Relaxed structures from a DFT study of Hf(OMe)4 adsorbed on hydroxylated monoclinic ZrO2(-111), with 4.5 bridging OH per nm²

They can include metastable forms and reference structures, such as a clean host or a free molecule. Learned potentials proposed many of the starting structures, and made any amorphous part.

A slab (C4H24HfO82Zr36), relaxed in r2SCAN+rVV10 with the first 45 atoms held:
147
Lattice="11.9703 0 0 -4.9808 11.1149 0 0 0 34" pbc="T T F"
H 0.136 2.003 5.001
H 6.455 5.707 5.001
H 0.808 9.414 5
H 7.439 2.711 5.131
H 1.79 6.416 5.131
H -3.862 10.115 5.135
O -0.314 2.757 5.399
O 6.005 6.461 5.4
O 0.357 10.167 5.4
O 7.946 3.331 5.665
O 2.297 7.037 5.664
O -3.355 10.739 5.665
O 10.665 0.424 6.316
O 5.014 4.129 6.315
O -0.636 7.834 6.316
O 4.149 0.677 6.63
O 8.146 0.699 6.563
Zr 9.684 2.355 6.648
O -1.501 4.382 6.631
O 2.496 4.404 6.561
Zr 4.033 6.059 6.648
O -3.155 8.109 6.562
O 4.819 8.087 6.63
Zr -1.617 9.764 6.647
Zr 3.741 2.632 7.046
Zr -1.91 6.337 7.046
Zr 4.411 10.042 7.046
Zr 6.226 0.108 7.101
Zr 0.575 3.813 7.1
Zr 6.894 7.518 7.101
O 1.75 2.014 7.175
O 8.07 5.719 7.178
O 2.42 9.424 7.178
Zr 0.501 0.4 7.405
Zr 6.821 4.106 7.405
Zr 1.17 7.811 7.405
O 5.89 2.14 7.743
O 0.24 5.845 7.743
O 6.559 9.55 7.743
O -0.659 2.231 8.026
O 5.661 5.936 8.027
O 0.011 9.641 8.027
O 8.57 3.07 8.241
O 2.919 6.775 8.241
O -2.731 10.48 8.24
O 3.8 3.023 8.975
O -1.856 6.707 8.989
O 4.471 10.432 8.992
O 6.692 0.191 9.318
O 1.022 3.903 9.311
O 7.353 7.596 9.326
O 0.238 0.316 9.546
O 6.569 4.021 9.545
O 0.913 7.729 9.544
Zr 5.562 2.027 9.834
Zr -0.09 5.74 9.843
Zr 6.217 9.45 9.874
O 4.25 0.464 10.004
O 4.912 7.872 10.005
O -1.404 4.167 10.051
Zr -0.274 2.333 10.174
Zr 6.04 6.041 10.168
Zr 0.393 9.753 10.166
Zr -2.679 10.965 10.249
Zr 8.625 3.549 10.274
Zr 2.97 7.269 10.258
O 4.091 5.439 10.416
O -1.558 9.132 10.408
O 9.747 1.733 10.452
Zr 8.452 0.14 10.603
Zr 2.772 3.873 10.561
Zr -2.877 7.57 10.578
O 1.791 1.879 10.851
O 8.107 5.559 10.906
O 2.449 9.292 10.896
O 7.301 1.994 11.092
O 1.646 5.705 11.101
O -3.989 9.405 11.1
O 4.522 2.895 11.406
O -1.109 6.598 11.443
O 5.208 10.28 11.475
O -0.21 2.795 12.209
O 6.097 6.55 12.188
O 0.435 10.222 12.188
O 3.329 7.355 12.388
O -2.295 11.074 12.38
O 8.984 3.647 12.521
O 8.136 0.077 12.717
O 2.447 3.76 12.666
O -3.209 7.465 12.681
Zr 1.55 1.759 12.998
Zr 7.835 5.491 13.038
Zr 2.177 9.206 13.039
O 0.246 0.173 13.169
O 6.545 3.904 13.213
Zr 7.656 2.079 13.28
Zr 4.55 3.269 13.343
Zr 2.139 5.807 13.31
O 0.934 7.599 13.283
Zr -3.555 9.504 13.298
Zr -1.069 7.005 13.375
Zr 5.28 10.675 13.507
O 5.742 1.478 13.665
Zr -1.211 3.67 13.8
O 0.186 5.226 13.812
O 4.177 5.237 13.788
Zr 4.966 7.254 13.768
O -1.48 8.94 13.809
O 6.507 8.895 13.831
Zr -0.68 10.961 13.78
O 9.683 1.608 14.082
O 3.309 1.772 14.135
O 3.991 9.139 14.092
O -2.343 5.506 14.151
O 0.482 2.526 14.678
O 1.079 10.051 14.737
O 6.692 6.283 14.768
O 2.987 6.841 15.037
O -2.718 10.567 15.01
H 7.209 6.902 15.293
H 1.646 10.621 15.307
H 1.795 0.208 15.385
O 7.709 2.606 15.384
H 2.52 7.591 15.423
H 0.83 2.875 15.501
O 5.621 11.007 15.723
H 6.166 3.917 15.768
O 10.312 3.447 15.914
Hf 9.354 1.487 16.181
H 5.846 2.193 16.189
C 6.596 2.991 16.17
H 9.836 4.229 16.214
O 7.805 0.218 16.47
H 5.569 9.089 16.508
H 7.169 9.863 16.466
C 6.103 10.036 16.639
H 3.223 9.338 16.871
H 6.908 3.19 17.201
C 2.821 10.234 17.359
H 1.796 10.017 17.679
H 5.957 10.38 17.667
O 9.829 1.664 18.056
H 3.423 10.442 18.252
H -0.83 3.147 18.63
C 10.662 2.239 19.017
H -0.521 1.538 19.317
H 10.088 2.504 19.911

A slab (C4H24HfO82Zr36), relaxed in r2SCAN+rVV10 with the first 45 atoms held:
147
Lattice="11.9703 0 0 -4.9808 11.1149 0 0 0 34" pbc="T T F"
H 0.136 2.003 5.001
H 6.455 5.707 5.001
H 0.808 9.414 5
H 7.439 2.711 5.131
H 1.79 6.416 5.131
H -3.862 10.115 5.135
O -0.314 2.757 5.399
O 6.005 6.461 5.4
O 0.357 10.167 5.4
O 7.946 3.331 5.665
O 2.297 7.037 5.664
O -3.355 10.739 5.665
O 10.665 0.424 6.316
O 5.014 4.129 6.315
O -0.636 7.834 6.316
O 4.149 0.677 6.63
O 8.146 0.699 6.563
Zr 9.684 2.355 6.648
O -1.501 4.382 6.631
O 2.496 4.404 6.561
Zr 4.033 6.059 6.648
O -3.155 8.109 6.562
O 4.819 8.087 6.63
Zr -1.617 9.764 6.647
Zr 3.741 2.632 7.046
Zr -1.91 6.337 7.046
Zr 4.411 10.042 7.046
Zr 6.226 0.108 7.101
Zr 0.575 3.813 7.1
Zr 6.894 7.518 7.101
O 1.75 2.014 7.175
O 8.07 5.719 7.178
O 2.42 9.424 7.178
Zr 0.501 0.4 7.405
Zr 6.821 4.106 7.405
Zr 1.17 7.811 7.405
O 5.89 2.14 7.743
O 0.24 5.845 7.743
O 6.559 9.55 7.743
O -0.659 2.231 8.026
O 5.661 5.936 8.027
O 0.011 9.641 8.027
O 8.57 3.07 8.241
O 2.919 6.775 8.241
O -2.731 10.48 8.24
O 3.799 3.022 8.975
O -1.857 6.704 8.99
O 4.47 10.432 8.99
O 6.692 0.191 9.318
O 1.021 3.903 9.312
O 7.354 7.595 9.325
O 0.238 0.315 9.546
O 6.57 4.022 9.544
O 0.913 7.728 9.544
Zr 5.562 2.026 9.833
Zr -0.09 5.74 9.845
Zr 6.217 9.45 9.873
O 4.25 0.464 10.009
O 4.912 7.873 10.006
O -1.404 4.167 10.056
Zr -0.275 2.332 10.173
Zr 6.041 6.042 10.167
Zr 0.393 9.752 10.167
Zr 8.624 3.55 10.276
Zr 2.969 7.269 10.258
Zr -2.679 10.963 10.251
O 4.091 5.439 10.416
O -1.558 9.131 10.405
O 9.745 1.734 10.45
Zr 8.451 0.142 10.601
Zr 2.771 3.874 10.561
Zr -2.876 7.569 10.58
O 1.792 1.878 10.852
O 8.106 5.558 10.91
O 2.449 9.29 10.897
O 7.297 1.997 11.098
O 1.647 5.704 11.103
O -3.989 9.402 11.1
O 4.53 2.905 11.403
O -1.105 6.601 11.445
O 5.205 10.287 11.467
O -0.214 2.788 12.209
O 6.103 6.553 12.184
O 0.433 10.215 12.19
O 3.331 7.351 12.39
O -2.299 11.067 12.382
O 8.971 3.644 12.524
O 8.133 0.078 12.713
O 2.447 3.758 12.664
O -3.207 7.461 12.681
Zr 1.546 1.753 12.998
Zr 7.837 5.501 13.045
Zr 2.173 9.205 13.04
O 0.247 0.169 13.176
Zr 7.654 2.075 13.287
Zr 4.546 3.262 13.34
O 6.55 3.902 13.274
Zr 2.143 5.803 13.317
O 0.938 7.594 13.291
Zr -3.561 9.495 13.308
Zr -1.066 7.001 13.379
Zr 5.274 10.672 13.497
O 5.737 1.471 13.658
Zr -1.211 3.667 13.801
O 0.193 5.219 13.818
O 4.177 5.225 13.807
Zr 4.97 7.268 13.759
O -1.478 8.935 13.808
O 6.486 8.887 13.773
Zr -0.686 10.955 13.782
O 9.676 1.608 14.086
O 3.306 1.77 14.135
O -2.333 5.492 14.139
O 3.981 9.149 14.096
O 0.481 2.522 14.681
O 1.077 10.049 14.74
O 6.676 6.306 14.768
O 2.998 6.843 15.042
O -2.711 10.566 15.009
H 6.426 5.57 15.337
H 1.652 10.604 15.317
H 1.803 0.207 15.384
O 7.684 2.553 15.425
H 2.532 7.596 15.425
H 0.837 2.877 15.498
H 5.925 3.587 15.744
O 5.643 10.993 15.709
O 10.294 3.436 15.911
Hf 9.375 1.46 16.186
C 6.552 2.817 16.22
H 9.838 4.221 16.23
H 5.951 1.915 16.362
H 7.205 9.852 16.431
O 7.842 0.174 16.487
H 5.62 9.062 16.466
C 6.14 10.014 16.611
H 3.286 9.293 16.854
H 6.85 3.199 17.202
C 2.873 10.176 17.357
H 5.993 10.343 17.643
H 1.851 9.941 17.674
O 9.87 1.641 18.055
H 3.473 10.376 18.252
H -0.802 3.143 18.607
C 10.715 2.225 19
H -0.449 1.536 19.277
H 10.158 2.474 19.909

A slab (C4H24HfO82Zr36), relaxed in r2SCAN+rVV10 with the first 45 atoms held:
147
Lattice="11.9703 0 0 -4.9808 11.1149 0 0 0 34" pbc="T T F"
H 0.136 2.003 5.001
H 6.455 5.707 5.001
H 0.808 9.414 5
H 7.439 2.711 5.131
H 1.79 6.416 5.131
H -3.862 10.115 5.135
O -0.314 2.757 5.399
O 6.005 6.461 5.4
O 0.357 10.167 5.4
O 7.946 3.331 5.665
O 2.297 7.037 5.664
O -3.355 10.739 5.665
O 10.665 0.424 6.316
O 5.014 4.129 6.315
O -0.636 7.834 6.316
O 4.149 0.677 6.63
O 8.146 0.699 6.563
Zr 9.684 2.355 6.648
O -1.501 4.382 6.631
O 2.496 4.404 6.561
Zr 4.033 6.059 6.648
O -3.155 8.109 6.562
O 4.819 8.087 6.63
Zr -1.617 9.764 6.647
Zr 3.741 2.632 7.046
Zr -1.91 6.337 7.046
Zr 4.411 10.042 7.046
Zr 6.226 0.108 7.101
Zr 0.575 3.813 7.1
Zr 6.894 7.518 7.101
O 1.75 2.014 7.175
O 8.07 5.719 7.178
O 2.42 9.424 7.178
Zr 0.501 0.4 7.405
Zr 6.821 4.106 7.405
Zr 1.17 7.811 7.405
O 5.89 2.14 7.743
O 0.24 5.845 7.743
O 6.559 9.55 7.743
O -0.659 2.231 8.026
O 5.661 5.936 8.027
O 0.011 9.641 8.027
O 8.57 3.07 8.241
O 2.919 6.775 8.241
O -2.731 10.48 8.24
O 3.791 3.005 8.987
O -1.853 6.731 8.992
O 4.47 10.42 8.981
O 6.675 0.195 9.305
O 1.03 3.889 9.329
O 7.364 7.602 9.321
O 0.252 0.313 9.545
O 6.564 4.025 9.545
O 0.908 7.728 9.543
Zr 5.556 2.032 9.841
Zr 6.24 9.435 9.841
Zr -0.109 5.747 9.875
O -1.407 4.165 10.018
O 4.92 7.878 10.019
O 4.243 0.464 10.051
Zr -0.281 2.331 10.163
Zr 6.042 6.051 10.163
Zr 0.405 9.744 10.162
Zr 8.618 3.553 10.254
Zr 2.967 7.266 10.253
Zr -2.676 10.95 10.28
O 9.738 1.728 10.396
O 4.087 5.433 10.408
O -1.548 9.142 10.452
Zr 8.424 0.16 10.568
Zr 2.768 3.872 10.578
Zr -2.844 7.558 10.611
O 1.786 1.845 10.915
O 8.105 5.587 10.897
O 2.463 9.287 10.86
O 7.292 1.988 11.096
O 1.651 5.71 11.102
O -3.995 9.4 11.114
O 4.539 2.908 11.432
O 5.23 10.336 11.418
O -1.116 6.58 11.472
O -0.234 2.796 12.193
O 6.083 6.509 12.184
O 0.478 10.237 12.178
O 8.963 3.609 12.374
O 3.329 7.372 12.391
O -2.326 11.039 12.536
O 8.108 0.049 12.667
O 2.429 3.773 12.675
O -3.146 7.489 12.748
Zr 1.508 1.782 13.045
Zr 7.822 5.474 13.013
Zr 2.2 9.184 13.03
O 0.897 7.59 13.234
Zr 7.793 2.084 13.312
O 6.586 3.901 13.306
Zr 2.079 5.805 13.313
O 0.276 0.165 13.412
Zr 4.574 3.319 13.361
Zr -3.602 9.46 13.357
Zr 5.242 10.659 13.362
Zr -1.063 6.952 13.516
O 5.822 1.551 13.75
O 6.424 8.854 13.654
O 9.838 1.512 13.789
Zr -1.363 3.52 13.772
O 0.173 5.184 13.836
O 4.167 5.25 13.801
Zr 4.951 7.257 13.764
Zr -0.512 11.111 13.757
O -2.352 5.381 14.032
O 3.296 1.832 14.127
O -1.516 9.033 14.112
O 3.992 9.172 14.128
O 1.169 10.05 14.653
O 0.382 2.603 14.778
O 6.723 6.33 14.759
O 8.649 3.115 15.036
O 2.921 6.845 15.028
H 7.255 6.985 15.227
H 0.881 3.277 15.252
H 8.183 3.87 15.412
H 2.443 7.553 15.478
O -3.562 9.537 15.522
H 1.048 9.672 15.562
O -1.121 7.081 15.727
H -4.902 11.057 15.949
O -1.109 11.064 15.881
H 3.274 0.702 15.951
H 6.463 9.405 16.235
Hf -1.532 9.036 16.257
C 7.342 10.056 16.303
H -1.384 5.169 16.445
H 0.277 5.817 16.565
C -0.784 6.064 16.651
O 0.363 9.073 16.963
H -4.326 10.128 17.349
H -0.987 6.396 17.672
H 0.888 10.926 17.73
O -2.388 8.693 17.957
C 0.895 9.863 18.002
H 1.929 9.566 18.206
H 7.763 7.777 18.305
C -3.327 8.158 18.837
H 0.313 9.738 18.922
H -2.891 7.329 19.406
H -3.663 8.917 19.551
